Relaxed structures: amorphous Ni63Ti28Cu9

A learned potential made each cell by melting and quenching, and DFT then relaxed it at 0 K.

A cell of the glass, with its volume free (Cu8Ni62Ti28), relaxed in r2SCAN:
98
Lattice="10.6126 0 0 0 10.6126 0 0 0 10.6126" pbc="T T T"
Ni 7.908 6.326 0.018
Ti 5.442 4.941 0.136
Ni 2.484 0.928 0.28
Ni 0.09 1.4 0.288
Ti 8.47 2.13 0.298
Ni 4.75 10.471 0.29
Ti 1.429 3.477 0.454
Ti 10.035 7.818 0.485
Ni 7.706 8.757 0.742
Ni 6.985 0.369 0.91
Ni 2.999 5.136 1.09
Ni 0.835 9.837 1.109
Ni 5.9 2.682 1.264
Ni 2.002 7.503 1.451
Ni 7.623 4.302 1.577
Ni 4.321 7.191 1.676
Ni 0.561 5.536 1.862
Ni 9.892 3.288 1.987
Ni 6.647 6.735 1.984
Ti 9.353 0.051 2.052
Ti 3.599 2.647 2.151
Ti 5.777 8.984 2.237
Ni 1.26 1.545 2.273
Ti 2.988 10.332 2.497
Ni 5.233 0.83 2.596
Ni 4.918 4.935 2.591
Ni 7.849 1.945 2.699
Ti 8.913 6.057 2.679
Ni 8.55 8.469 2.87
Ti 0.538 8.1 3.162
Ti 2.663 5.858 3.399
Cu 1.197 3.633 3.492
Cu 5.905 3.073 3.583
Ni 3.149 8.258 3.569
Ni 7.185 10.434 3.589
Ni 0.751 10.292 3.767
Ni 6.854 5.295 3.942
Ni 5.094 6.987 3.952
Cu 10.185 1.751 4.097
Ti 8.653 3.676 4.262
Ni 0.068 5.599 4.252
Ni 2.175 1.601 4.466
Cu 3.44 3.656 4.499
Cu 5.035 9.606 4.483
Ni 9.59 7.581 4.825
Ti 7.1 7.881 4.835
Ti 9.036 10.181 5.013
Ti 4.604 1.361 5.056
Ni 7.177 1.791 5.131
Ni 2.655 9.91 5.249
Ni 1.842 7.257 5.327
Ni 8.478 5.646 5.668
Ni 5.471 3.79 5.761
Ni 1.7 4.861 5.817
Ni 3.854 5.669 5.755
Ni 0.604 0.411 6.032
Ni 6.126 6.038 6.143
Ti 4.149 7.95 6.149
Ni 6.937 10.248 6.191
Ni 9.245 1.764 6.466
Ti 0.676 2.896 6.458
Ti 0.425 8.72 6.518
Ni 10.606 6.257 6.56
Ni 2.687 1.27 6.808
Ti 7.438 3.479 6.941
Cu 8.625 7.956 6.896
Ni 4.587 10.222 6.858
Ti 3.428 3.601 7.203
Ni 5.711 1.741 7.292
Ni 6.282 8.244 7.417
Ni 9.332 4.54 7.646
Ni 9.139 10.166 7.591
Ni 2.307 9.574 7.682
Ti 2.173 6.781 7.952
Ti 7.354 6.121 8.206
Ni 4.781 6.35 8.154
Ni 0.961 4.686 8.313
Ni 5.466 4.069 8.361
Ni 8.056 1.579 8.48
Ti 0.54 0.557 8.601
Ni 4.303 8.767 8.699
Ti 3.851 0.848 8.846
Ni 9.89 6.616 8.766
Ti 6.686 10.266 8.841
Ni 1.916 2.521 8.881
Ni 10.056 2.816 9.015
Ni 0.32 8.783 9.019
Ni 8.244 8.318 9.148
Ni 3.151 4.779 9.251
Cu 7.586 3.956 9.542
Cu 6.025 2.019 9.683
Ni 3.599 6.873 10.121
Ni 1.241 6.231 10.225
Ti 5.831 7.794 10.175
Ti 2.54 9.072 10.229
Ni 9.154 10.303 10.158
Ni 3.896 2.888 10.381
Ti 9.751 4.855 10.441

A cell of the glass, with its volume free (Cu10Ni64Ti28), relaxed in r2SCAN:
102
Lattice="10.7441 0 0 0 10.7441 0 0 0 10.7441" pbc="T T T"
Ti 4.572 3.653 0.044
Ni 9.98 7.995 0.118
Ni 2.472 10.715 0.245
Ni 6.858 1.436 0.382
Ni 8.185 3.752 0.412
Ni 6.069 9.644 0.443
Ti 9.129 10.234 0.615
Ti 1.805 4.62 0.91
Ni 9.385 1.861 1.007
Ti 4.582 0.863 1.324
Ti 8.653 6.167 1.306
Cu 6.336 4.783 1.454
Ni 2.904 7.198 1.463
Ti 5.557 7.218 1.456
Ti 1.291 9.032 1.458
Ni 0.434 6.583 1.639
Ti 0.864 1.573 1.698
Ni 10.197 4.255 1.709
Ni 7.793 8.448 1.698
Ni 2.972 2.719 1.964
Ni 4.216 9.261 2.086
Ni 3.899 5.048 2.186
Ni 6.988 10.612 2.369
Ni 5.294 2.878 2.453
Ni 2.651 0.241 2.643
Ti 7.645 2.179 2.656
Cu 9.914 8.327 2.809
Cu 9.362 0.294 3.012
Ni 8.084 4.488 3.115
Ni 10.124 2.649 3.343
Ni 1.461 4.081 3.315
Ni 1.821 6.473 3.478
Ni 7.851 6.9 3.564
Ni 4.253 7.096 3.618
Ni 6.098 8.624 3.564
Cu 2.587 8.815 3.808
Ti 5.642 5.206 3.866
Ti 10.127 5.614 3.917
Ni 0.604 10.14 3.936
Ti 5.431 0.228 4.042
Ni 1.468 1.68 4.076
Ti 3.633 2.693 4.454
Ni 6.464 3.069 4.548
Ni 3.237 5.022 4.625
Ti 8.322 9.266 4.698
Ni 3.21 0.146 4.88
Ni 7.72 0.957 4.935
Ni 0.465 7.954 4.888
Cu 8.766 3.229 5.094
Ti 10.232 0.952 5.426
Cu 7.502 5.3 5.445
Cu 0.561 3.388 5.547
Ni 4.546 8.734 5.517
Ti 2.779 7.143 5.747
Ni 6.746 7.665 5.699
Ni 0.884 5.738 5.813
Ni 9.136 7.115 5.819
Ni 5.354 1.598 5.996
Ni 4.895 3.941 6.098
Ni 4.937 6.196 6.075
Ni 6.429 10.106 6.274
Ti 1.614 9.817 6.355
Ni 2.212 1.637 6.459
Ni 10.028 9.256 6.552
Cu 9.541 4.881 6.673
Ni 2.592 4.207 6.829
Ti 7.005 3.253 7.111
Ti 4.22 10.592 7.141
Ni 8.488 0.247 7.18
Ni 9.483 2.547 7.245
Ni 1.056 7.629 7.375
Ni 7.806 8.664 7.615
Ni 7.498 6.147 7.669
Ni 0.125 0.484 7.752
Ni 3.093 6.256 7.996
Ni 3.144 8.642 8.027
Ni 6.356 1.108 8.077
Ti 4.03 2.575 8.055
Ti 5.335 7.343 8.066
Ti 0.981 2.725 8.193
Ni 0.657 5.24 8.181
Ti 9.74 7.194 8.348
Ni 4.983 4.801 8.35
Ni 2.409 0.418 8.623
Ni 5.623 9.496 8.769
Ti 8.791 4.528 9.043
Ni 9.606 9.614 8.999
Ti 8.832 1.645 9.312
Ni 2.63 4.38 9.322
Ni 1.15 9.227 9.433
Ni 6.512 3.107 9.466
Ni 7.524 10.458 9.528
Ni 4.68 0.796 9.739
Ti 1.657 6.958 9.898
Cu 6.578 5.616 9.962
Ti 7.547 8.02 9.957
Ni 0.293 0.712 10.16
Cu 2.468 2.215 10.334
Ni 0.052 3.223 10.313
Ni 10.416 5.591 10.371
Ni 4.107 6.15 10.363
Ti 3.841 8.911 10.385

A cell of the glass, with its volume free (Cu8Ni62Ti28), relaxed in r2SCAN:
98
Lattice="10.5998 0 0 0 10.5998 0 0 0 10.5998" pbc="T T T"
Ni 9.807 7.786 0.197
Ti 2.317 8.27 0.236
Ni 8.505 4.046 0.299
Ni 3.451 5.036 0.348
Ni 1.361 6.043 0.356
Ti 6.316 10.175 0.394
Ni 7.208 1.998 0.53
Ni 8.869 10.574 0.566
Ni 6.081 4.181 0.714
Ti 4.988 6.912 0.691
Ni 7.36 7.877 0.804
Cu 4.043 2.771 0.888
Cu 0.473 9.808 1.11
Cu 3.664 0.271 1.216
Ni 1.384 1.419 1.226
Ti 9.643 2.161 1.476
Ti 10.001 5.555 1.478
Ti 1.751 3.737 1.705
Ti 7.253 5.835 2.227
Ni 0.781 7.663 2.215
Ni 3.615 8.555 2.268
Ni 7.677 0.693 2.545
Ti 5.554 1.75 2.541
Ti 8.726 8.793 2.466
Ni 5.932 9.015 2.452
Cu 4.367 4.417 2.605
Ti 2.676 6.345 2.554
Cu 7.671 3.321 2.725
Ni 10.019 0.149 3.009
Ni 5.186 6.725 3.109
Cu 3.085 2.009 3.151
Ni 10.013 4.118 3.387
Ti 1.837 10.224 3.357
Ni 9.273 6.606 3.478
Ni 0.679 2.141 3.574
Ni 4.265 10.454 3.625
Ni 1.995 4.168 3.956
Ni 6.134 4.775 4.171
Ni 7.211 7.668 4.23
Ni 0.012 8.558 4.169
Ni 2.295 7.984 4.421
Ti 6.618 10.21 4.399
Ti 9.044 1.715 4.641
Cu 4.691 8.351 4.694
Cu 6.538 2.398 4.822
Ti 0.696 6.031 4.766
Ni 3.592 5.956 4.838
Ni 8.734 9.57 4.98
Ti 4.186 3.671 5.147
Ti 8.334 4.858 5.072
Ni 0.299 0.092 5.318
Ni 4.219 1.37 5.369
Ti 1.878 1.868 5.714
Ni 10.444 3.546 5.752
Ni 5.853 6.518 5.804
Ni 9.091 7.185 5.793
Ni 2.777 9.936 5.856
Ni 1.999 4.438 6.332
Ni 5.228 10.092 6.262
Ni 7.552 0.57 6.451
Ti 0.575 8.502 6.529
Ni 8.045 2.978 6.705
Ni 6.104 4.226 6.682
Ni 2.259 6.843 6.759
Ti 7.277 8.448 6.945
Ni 9.835 1.487 7.094
Ni 10.578 5.69 7.085
Ni 4.03 5.325 7.162
Ti 4.396 8.06 7.242
Ti 5.743 1.891 7.338
Ni 9.292 9.807 7.317
Ni 8.129 5.473 7.423
Ni 3.555 2.93 7.473
Ni 1.219 0.292 7.628
Ni 3.663 0.472 7.934
Ni 1.1 2.772 7.9
Ni 5.974 6.115 8.127
Ni 9.335 7.472 8.176
Ni 2.417 8.927 8.201
Ti 9.524 3.637 8.412
Ni 6.103 10.225 8.417
Ti 1.976 4.941 8.712
Ni 1.003 7.223 8.844
Ti 8.121 0.979 8.961
Ni 7.067 3.392 9.028
Ti 4.85 4.257 9.196
Ni 3.575 6.839 9.193
Ti 10.52 9.505 9.273
Ni 5.935 8.029 9.354
Ni 8.05 9.086 9.408
Ni 10.006 5.623 9.548
Ni 10.551 1.375 9.644
Ti 2.601 2.13 9.611
Ni 5.164 1.508 9.736
Ti 7.646 6.151 9.803
Ni 4.205 9.522 9.812
Ni 2.051 10.53 9.916
Ni 0.458 3.612 10.393

A cell of the glass, with its volume free (Cu10Ni64Ti28), relaxed in r2SCAN:
102
Lattice="10.7197 0 0 0 10.7197 0 0 0 10.7197" pbc="T T T"
Cu 3.158 1.025 0.199
Ni 3.952 4.172 0.193
Ti 10.387 5.3 0.245
Ti 0.76 8.007 0.248
Ni 6.402 3.672 0.315
Ni 1.922 5.472 0.52
Ni 7.751 5.634 0.537
Cu 9.662 0.874 0.64
Cu 3.005 9.246 0.586
Ni 5.447 10.159 0.64
Ni 7.156 1.221 0.861
Ni 0.495 2.801 0.911
Ni 9.098 7.53 1.108
Ti 8.724 3.214 1.212
Ni 5.228 6.038 1.225
Ni 1.264 0.386 1.547
Ti 4.975 2.179 1.62
Ni 10.227 9.509 1.839
Ti 7.663 9.655 1.805
Ni 2.586 2.543 2.047
Ni 2.929 7.146 2.072
Ni 3.74 0.009 2.295
Ni 7.054 7.23 2.323
Ti 4.912 8.497 2.337
Ni 0.454 6.954 2.412
Ti 3.274 4.79 2.511
Ni 9.123 5.586 2.473
Ni 0.577 4.423 2.652
Cu 8.709 1.027 2.839
Ti 6.821 4.868 2.831
Ti 1.753 9.13 2.923
Ni 6.054 0.102 3.035
Ni 6.921 2.513 2.958
Ti 0.299 2.104 3.271
Ti 9.148 8.025 3.589
Ni 4.919 6.327 3.691
Ni 2.191 0.78 3.798
Ni 9.17 3.66 3.798
Ni 4.357 1.562 3.968
Cu 4.983 3.728 3.986
Ni 1.826 5.846 4.119
Cu 10.553 10.431 4.058
Ni 6.476 8.482 4.249
Ni 2.478 3.175 4.46
Ni 10.184 5.792 4.588
Ni 4.371 9.87 4.6
Ni 8.085 10.211 4.553
Ni 7.845 6.294 4.658
Ni 0.451 7.911 4.817
Ti 3.001 7.737 5.022
Ti 6.526 1.295 5.204
Ni 9.185 1.568 5.151
Ni 7.342 3.421 5.172
Ni 1.864 9.824 5.329
Ti 0.385 3.835 5.589
Ni 5.987 5.211 5.582
Ni 0.929 1.447 5.709
Ti 3.494 5.078 5.709
Ni 5.138 7.385 5.927
Ni 8.324 8.327 5.937
Ti 3.388 0.992 6.134
Cu 4.879 3.029 6.271
Ni 8.834 4.843 6.398
Ti 10.166 10.117 6.545
Ni 1.37 5.828 6.582
Ti 6.121 9.512 6.619
Ni 3.709 9.278 6.921
Ni 7.932 0.265 6.993
Ni 2.39 3.275 7.05
Ni 1.302 8.224 6.98
Ti 9.948 6.91 7.06
Ti 9.044 2.487 7.25
Ti 7.127 6.561 7.369
Ni 6.815 3.911 7.52
Ni 3.215 7.042 7.531
Ni 5.638 1.093 7.632
Ni 4.866 5.449 7.64
Ni 1.716 10.515 7.609
Ni 0.637 1.881 8.006
Ni 0.128 4.388 8.117
Ni 8.128 8.781 8.232
Ni 5.325 7.84 8.375
Ni 3.209 1.454 8.567
Ni 10.577 8.921 8.685
Ni 9.427 0.474 8.846
Ti 4.794 3.385 8.818
Ni 2.681 5.027 8.759
Ni 0.971 6.637 8.952
Ti 8.417 4.645 9.098
Ni 2.281 8.726 9.083
Ti 4.377 10 9.181
Cu 7.476 2.184 9.29
Cu 6.996 10.495 9.435
Ni 9.15 6.954 9.459
Ni 9.87 2.77 9.706
Ni 5.931 5.61 9.683
Ti 0.971 0.202 9.849
Ti 1.848 3.134 9.787
Ni 5.292 1.482 10.042
Ti 3.683 6.885 10.167
Ti 6.823 7.839 10.379
Cu 9.066 9.415 10.399

A cell of the glass, with its volume free (Cu8Ni62Ti28), relaxed in r2SCAN:
98
Lattice="10.5983 0 0 0 10.5983 0 0 0 10.5983" pbc="T T T"
Ni 9.531 6.18 0.008
Ni 9.504 3.072 0.138
Ni 0.497 9.868 0.333
Ti 5.016 5.515 0.475
Ti 2.571 8.217 0.516
Ni 9.184 8.619 0.523
Ni 0.797 4.51 0.572
Ti 9.011 0.778 0.803
Ti 1.339 1.817 0.83
Ni 2.704 5.905 1.182
Cu 7.301 2.857 1.299
Ti 4.412 1.597 1.354
Ni 3.071 3.543 1.385
Ni 6.601 0.375 1.539
Ni 0.526 6.741 1.5
Cu 4.476 9.614 1.538
Ti 6.609 8.252 1.793
Ni 2.168 10.135 2.034
Ti 9.157 4.74 2.053
Ni 5.354 3.689 2.183
Ni 6.779 5.665 2.172
Ni 4.471 7.312 2.162
Cu 8.763 7.159 2.26
Ni 10.488 2.796 2.366
Ni 0.035 0.426 2.649
Cu 0.058 8.664 2.801
Ni 8.461 9.856 2.755
Ti 1.415 4.569 2.985
Ni 2.049 1.886 3.135
Ni 2.188 7.442 3.079
Ni 8.536 1.825 3.167
Cu 3.896 5.264 3.204
Ni 3.909 0.281 3.494
Ni 6.012 1.554 3.473
Ni 6.084 9.68 3.592
Ni 10.571 6.351 3.804
Ti 7.042 3.685 4.023
Ti 4.022 2.817 4.136
Ni 8.161 5.797 4.257
Ti 5.794 6.595 4.332
Ni 9.772 4.031 4.408
Ni 4.186 8.445 4.408
Ti 1.92 9.611 4.37
Ti 8.453 8.151 4.586
Ti 0.007 1.789 4.826
Ni 9.974 10.032 4.796
Ti 7.698 0.445 4.889
Ni 1.748 3.607 5.184
Ti 2.502 6.501 5.224
Ni 2.408 1.04 5.341
Ni 0.44 8.01 5.478
Ti 4.731 0.158 5.744
Ni 3.995 4.756 5.673
Ni 5.894 2.313 5.886
Ni 6.434 8.998 5.912
Ni 8.288 2.587 5.986
Ti 10.016 5.947 6.168
Cu 6.236 4.772 6.269
Ni 7.472 6.798 6.358
Ni 4.918 7.092 6.527
Ni 2.863 8.554 6.466
Ni 3.558 2.559 6.643
Ni 10.373 3.592 6.745
Ni 0.924 9.975 6.729
Ni 9.54 0.661 6.875
Ni 8.898 8.92 6.889
Ni 1.299 1.917 7.151
Ni 8.312 4.671 7.337
Ni 1.361 6.937 7.427
Ti 2.01 4.511 7.455
Ti 7.159 0.363 7.598
Ni 3.014 0.315 7.712
Ni 4.708 9.185 7.75
Ni 4.491 4.293 8.005
Ni 5.109 1.58 8.095
Ni 6.748 3.113 8.078
Ti 6.795 8.152 8.282
Ni 8.627 6.705 8.432
Ti 9.062 2.422 8.458
Ti 3.654 6.757 8.548
Ni 6.136 5.872 8.611
Cu 10.317 5.034 8.722
Ni 2.174 8.873 8.797
Ti 0.704 0.481 8.915
Ti 10.351 8.197 8.942
Ni 9.037 10.318 9.132
Ti 3.147 2.316 9.177
Ni 0.833 3.014 9.248
Ti 4.961 10.417 9.701
Ni 2.953 4.605 9.813
Ni 1.414 6.476 9.776
Ni 7.032 1.452 9.861
Ti 7.715 4.561 9.923
Ni 5.3 3.174 10.156
Ni 5.075 7.938 10.234
Cu 7.174 9.566 10.314
Ni 2.76 0.117 10.379
Ni 7.336 6.968 10.517

A cell of the glass, with its volume free (Cu10Ni64Ti28), relaxed in r2SCAN:
102
Lattice="10.7422 0 0 0 10.7422 0 0 0 10.7422" pbc="T T T"
Ni 1.016 0.513 0.043
Ti 3.549 0.169 0.306
Ni 9.394 1.197 0.41
Ni 0.527 2.886 0.544
Ni 5.716 4.882 0.469
Ni 6.916 2.602 0.836
Ti 2.62 4.288 0.772
Ti 10.067 9.449 0.798
Ti 3.314 7.347 0.989
Ni 4.425 2.768 1.1
Ti 10.45 5.281 1.229
Ni 0.834 7.63 1.451
Ni 8.925 7.225 1.627
Ni 4.808 9.18 1.579
Ni 7.91 4.907 1.689
Ni 6.303 6.746 1.726
Ni 7.223 9.018 1.738
Ni 1.989 9.708 1.654
Cu 5.655 0.766 1.776
Ni 2.394 1.665 1.808
Ti 8.963 2.884 2.198
Cu 8.152 0.383 2.299
Ti 0.202 0.88 2.516
Ni 4.232 5.748 2.454
Ni 1.674 5.681 2.684
Ni 0.748 3.337 2.813
Ti 5.793 3.882 2.755
Ni 9.725 9.405 3.026
Ni 3.107 3.683 3.137
Ni 2.727 7.944 3.335
Ti 3.529 10.432 3.469
Ni 9.877 5.001 3.616
Ni 4.462 1.875 3.66
Ti 10.682 7.312 3.689
Ti 5.239 7.824 3.657
Ni 6.014 10.168 3.724
Ti 7.714 6.306 3.771
Cu 6.919 1.709 3.856
Ni 1.185 9.755 3.941
Ni 7.882 8.614 4.136
Ni 2.078 1.617 4.206
Ni 7.708 3.98 4.257
Ni 9.68 2.507 4.39
Ni 8.769 0.24 4.641
Ti 3.108 5.695 4.605
Ni 5.528 5.452 4.751
Ti 0.899 3.83 5.132
Cu 5.702 3.172 5.469
Ni 3.333 3.251 5.524
Ni 10.065 9.037 5.511
Ti 0.31 0.612 5.55
Ni 5.193 0.81 5.714
Cu 4.465 9.201 5.689
Ni 6.395 7.507 5.825
Ti 1.8 8.197 5.772
Ni 9.267 4.542 5.946
Ni 0.297 6.302 5.857
Ni 8.755 7.026 5.854
Ti 7.01 9.883 6.046
Cu 2.827 0.208 6.191
Ti 7.87 2.199 6.223
Ni 4.149 6.916 6.32
Ni 10.119 2.413 6.814
Ni 2.366 5.311 6.766
Ti 7.091 5.262 6.788
Cu 9.182 0.099 7.094
Cu 1.792 2.268 7.17
Ni 4.694 4.644 7.186
Ni 0.383 4.379 7.432
Ni 0.849 9.804 7.445
Ti 4.22 2.37 7.692
Ni 2.975 8.697 7.694
Ni 6.446 1.188 7.83
Ni 9.528 6.029 7.922
Ti 9.684 8.371 7.859
Ni 5.376 8.161 7.951
Ni 7.533 7.379 8.108
Ni 8.755 3.865 8.179
Cu 1.094 6.87 8.176
Ti 4.773 10.374 8.159
Ni 7.403 9.767 8.464
Ni 2.492 0.193 8.72
Ti 3.596 6.394 8.766
Ni 8.514 1.573 8.873
Ni 2.121 4.355 8.936
Ni 5.926 5.797 8.95
Ti 0.14 2.221 9.114
Ti 6.693 3.356 9.2
Cu 10.001 10.419 9.294
Ni 4.345 3.983 9.577
Ni 10.642 4.775 9.676
Ni 5.173 1.576 9.934
Ni 3.807 8.79 9.895
Ni 1.368 8.931 9.883
Ni 2.668 2.251 9.959
Ti 8.178 5.867 10.086
Ni 10.28 7.204 10.138
Ni 8.326 8.529 10.223
Ti 6.051 7.986 10.336
Ni 1.694 6.26 10.42
Ti 7.224 0.182 10.527
Ni 8.886 3.501 10.546
